Relaxed structures: Pnma SrCO3(001) on Fm-3m SnF3(111)

2 cells of SrCO3(001) on 2 of SnF3(111), with [100] along [1-10]; the film is strained by +4.1% and +3.8% in the plane and −3.8% along its normal. The learned potential PET-MAD placed the film on the substrate, for up to three pairs of terminations. DFT then relaxed up to 6 Å on each side of the interface, with the rest of the substrate held and the rest of the film rigid, and the same atoms of each slab alone.

The interface (20 C, 48 F, 60 O, 16 Sn and 20 Sr atoms), relaxed in r2SCAN+rVV10:
164
Lattice="-3.0698 5.317 0 -9.2093 -5.317 0 0 0 51.2" pbc="T T F"
F -5.465 0.435 6.603
Sn -9.877 1.341 6.695
F -11.104 -0.728 7.098
F -9.319 -3.762 7.297
F -8.129 0.202 7.452
F -6.341 -2.018 7.655
Sn -6.273 -0.081 8.251
F -1.618 -0.862 8.424
Sn -9.118 -5.261 8.571
F -10.35 1.04 8.773
F -6.356 1.784 8.967
F -4.554 -0.473 9.174
F -2.326 4.028 9.832
F -7.156 -0.656 9.894
F -9.74 -4.165 10.076
Sn -3.067 -1.725 10.416
Sn -9.261 -1.841 10.55
F -7.542 -2.735 11.885
F -4.737 -2.735 11.885
F -9.209 0.153 11.885
F -3.07 0.153 11.885
F -4.472 2.582 11.885
F -1.667 2.582 11.885
Sn -6.14 -3.545 13.03
Sn -3.07 1.772 13.03
F -7.542 -4.354 14.175
F -6.139 -1.925 14.175
F -7.807 0.963 14.175
F -4.472 0.963 14.175
F -1.667 0.963 14.175
F -3.07 3.392 14.175
Sn -6.139 0 15.537
Sn 0 0 15.537
F -9.209 -3.391 16.898
F -10.612 -0.963 16.898
F -7.807 -0.963 16.898
F -4.472 -0.963 16.898
F -1.667 -0.963 16.898
F -6.14 1.926 16.898
Sn -9.209 -1.772 18.043
Sn -3.07 -1.772 18.043
F -10.612 -2.582 19.188
F -7.807 -2.582 19.188
F -4.472 -2.582 19.188
F -9.209 -0.153 19.188
F -3.07 -0.153 19.188
F -4.737 2.735 19.188
Sn -3.075 1.842 20.546
Sn -9.104 1.809 20.55
F -3.212 4.013 21.174
F -9.803 -3.806 21.279
F -5.343 -1.212 21.338
F -7.554 0.363 21.468
F -5.096 1.545 22.004
F -10.419 0.378 22.13
Sn -9.253 -5.182 22.536
Sn -6.05 -0.011 22.737
F -1.888 -0.066 23.153
F -6.832 -1.705 23.526
F -4.604 -0.469 23.95
F -9.144 -3.842 24.015
F -7.178 0.974 24.048
F -2.672 4.139 23.983
Sn -9.298 -1.288 24.431
Sr -5.219 -2.442 25.46
O -9.91 0.54 25.52
O -5.769 3.304 25.611
Sr -1.266 0.074 25.669
O -9.982 -2.48 26.301
O -7.962 -1.563 26.324
O -3.284 0.987 26.638
O -5.136 -0.298 26.729
C -10.225 0.586 26.785
C -5.729 3.149 26.867
C -8.946 -2.087 26.998
O -11.338 0.108 27.214
C -4.259 0.451 27.287
O -6.665 2.509 27.489
O -9.395 1.15 27.584
O -4.791 3.727 27.569
O -8.946 -2.145 28.257
Sr -7.046 0.164 28.315
Sr -2.585 2.782 28.315
O -4.359 0.694 28.559
O -6.058 -1.778 29.619
O -1.441 0.889 29.616
Sr -7.818 -3.963 29.686
Sr -3.234 -1.32 29.706
O -11.323 -1.049 30.501
O -8.519 0.326 30.479
O -6.719 1.609 30.501
O -3.914 2.985 30.479
C -6.085 -1.699 30.893
C -1.48 0.959 30.893
C -7.618 0.956 31.158
C -3.014 3.614 31.158
O -9.782 -3.709 31.545
O -5.178 -1.051 31.545
O -6.985 -2.333 31.57
O -2.38 0.325 31.57
Sr -9.37 -1.311 32.335
Sr -4.765 1.347 32.335
O -7.581 0.891 32.44
O -2.976 3.55 32.44
O -10.467 0.595 33.654
O -5.862 3.253 33.654
Sr -5.604 -2.516 33.755
Sr -0.999 0.143 33.755
O -9.795 -2.778 34.537
O -7.994 -1.495 34.525
O -5.19 -0.119 34.537
O -3.389 1.164 34.525
C -10.427 0.531 34.936
C -5.823 3.19 34.936
C -8.897 -2.125 35.199
C -4.292 0.534 35.199
O -11.327 -0.117 35.597
O -9.526 1.167 35.606
O -6.723 2.542 35.597
O -4.921 3.826 35.606
Sr -7.14 0.143 36.379
Sr -2.535 2.802 36.379
O -8.93 -2.062 36.48
O -4.325 0.596 36.48
O -6.051 -1.767 37.699
O -1.446 0.891 37.699
Sr -7.833 -3.968 37.798
Sr -3.228 -1.31 37.798
O -11.323 -1.049 38.588
O -8.519 0.326 38.565
O -6.719 1.609 38.588
O -3.914 2.985 38.565
C -6.085 -1.699 38.98
C -1.48 0.959 38.98
C -7.618 0.956 39.244
C -3.014 3.614 39.244
O -9.782 -3.709 39.632
O -5.178 -1.051 39.632
O -6.985 -2.333 39.656
O -2.38 0.325 39.656
Sr -9.357 -1.311 40.416
Sr -4.753 1.347 40.416
O -7.576 0.867 40.52
O -2.972 3.525 40.52
O -10.492 0.606 41.695
O -5.888 3.265 41.695
Sr -5.578 -2.507 41.805
Sr -0.974 0.151 41.805
O -9.822 -2.723 42.667
O -7.892 -1.613 42.656
O -5.217 -0.065 42.667
O -3.287 1.045 42.656
C -10.416 0.514 42.98
C -5.811 3.173 42.98
C -8.898 -2.091 43.336
C -4.293 0.567 43.336
O -11.361 -0.083 43.621
O -9.408 1.042 43.587
O -6.756 2.575 43.621
O -4.803 3.7 43.587
Sr -7.183 0.24 44.17
Sr -2.578 2.899 44.17
O -9.017 -1.871 44.572
O -4.412 0.787 44.572

The strained slab of Pnma SrCO3(001) alone (20 C, 60 O and 20 Sr atoms), relaxed in r2SCAN+rVV10:
100
Lattice="-3.0698 5.317 0 -9.2093 -5.317 0 0 0 33.6" pbc="T T F"
O -10.546 0.796 7.295
O -5.942 3.455 7.296
Sr -5.648 -2.411 7.67
Sr -1.043 0.247 7.67
O -9.829 -2.734 8.249
O -5.224 -0.075 8.25
O -7.873 -1.607 8.282
O -3.268 1.052 8.282
C -10.434 0.584 8.536
C -5.83 3.242 8.536
C -8.885 -2.129 8.888
C -4.28 0.53 8.888
O -11.364 -0.047 9.203
O -9.429 1.067 9.217
O -6.76 2.612 9.203
O -4.825 3.725 9.217
Sr -7.118 0.167 10.058
Sr -2.513 2.826 10.058
O -8.966 -2.029 10.175
O -4.361 0.63 10.175
O -6.049 -1.772 11.349
O -1.445 0.887 11.349
Sr -7.827 -3.958 11.433
Sr -3.223 -1.299 11.433
O -11.326 -1.037 12.234
O -8.521 0.338 12.212
O -6.721 1.621 12.234
O -3.917 2.997 12.212
C -6.087 -1.687 12.626
C -1.482 0.972 12.626
C -7.621 0.968 12.891
C -3.016 3.627 12.891
O -9.785 -3.697 13.278
O -6.987 -2.321 13.303
O -5.18 -1.038 13.278
O -2.383 0.337 13.303
Sr -9.372 -1.299 14.068
Sr -4.767 1.359 14.068
O -7.583 0.904 14.173
O -2.978 3.562 14.173
O -10.469 0.607 15.387
O -5.865 3.265 15.387
Sr -5.606 -2.503 15.488
Sr -1.002 0.155 15.488
O -9.798 -2.766 16.271
O -7.996 -1.482 16.259
O -5.193 -0.107 16.271
O -3.392 1.176 16.259
C -10.43 0.544 16.67
C -5.825 3.202 16.67
C -8.9 -2.113 16.932
C -4.295 0.546 16.932
O -11.33 -0.105 17.33
O -9.528 1.18 17.339
O -6.725 2.554 17.33
O -4.923 3.838 17.339
Sr -7.142 0.155 18.112
Sr -2.537 2.814 18.112
O -8.932 -2.05 18.213
O -4.327 0.608 18.213
O -6.054 -1.755 19.432
O -1.449 0.903 19.432
Sr -7.836 -3.956 19.531
Sr -3.231 -1.298 19.531
O -11.326 -1.037 20.321
O -8.521 0.338 20.298
O -6.721 1.621 20.321
O -3.917 2.997 20.298
C -6.087 -1.687 20.713
C -1.482 0.972 20.713
C -7.621 0.968 20.978
C -3.016 3.627 20.978
O -9.785 -3.697 21.365
O -6.987 -2.321 21.389
O -5.18 -1.038 21.365
O -2.383 0.337 21.389
Sr -9.36 -1.299 22.149
Sr -4.755 1.36 22.149
O -7.579 0.879 22.253
O -2.974 3.538 22.253
O -10.495 0.618 23.428
O -5.89 3.277 23.428
Sr -5.581 -2.495 23.538
Sr -0.976 0.164 23.538
O -9.825 -2.711 24.4
O -7.894 -1.601 24.39
O -5.22 -0.052 24.4
O -3.29 1.058 24.39
C -10.419 0.527 24.713
C -5.814 3.185 24.713
C -8.9 -2.079 25.069
C -4.296 0.58 25.069
O -9.41 1.054 25.32
O -4.806 3.712 25.32
O -11.364 -0.071 25.354
O -6.759 2.587 25.354
Sr -7.185 0.252 25.904
Sr -2.58 2.911 25.904
O -9.02 -1.859 26.306
O -4.415 0.799 26.306
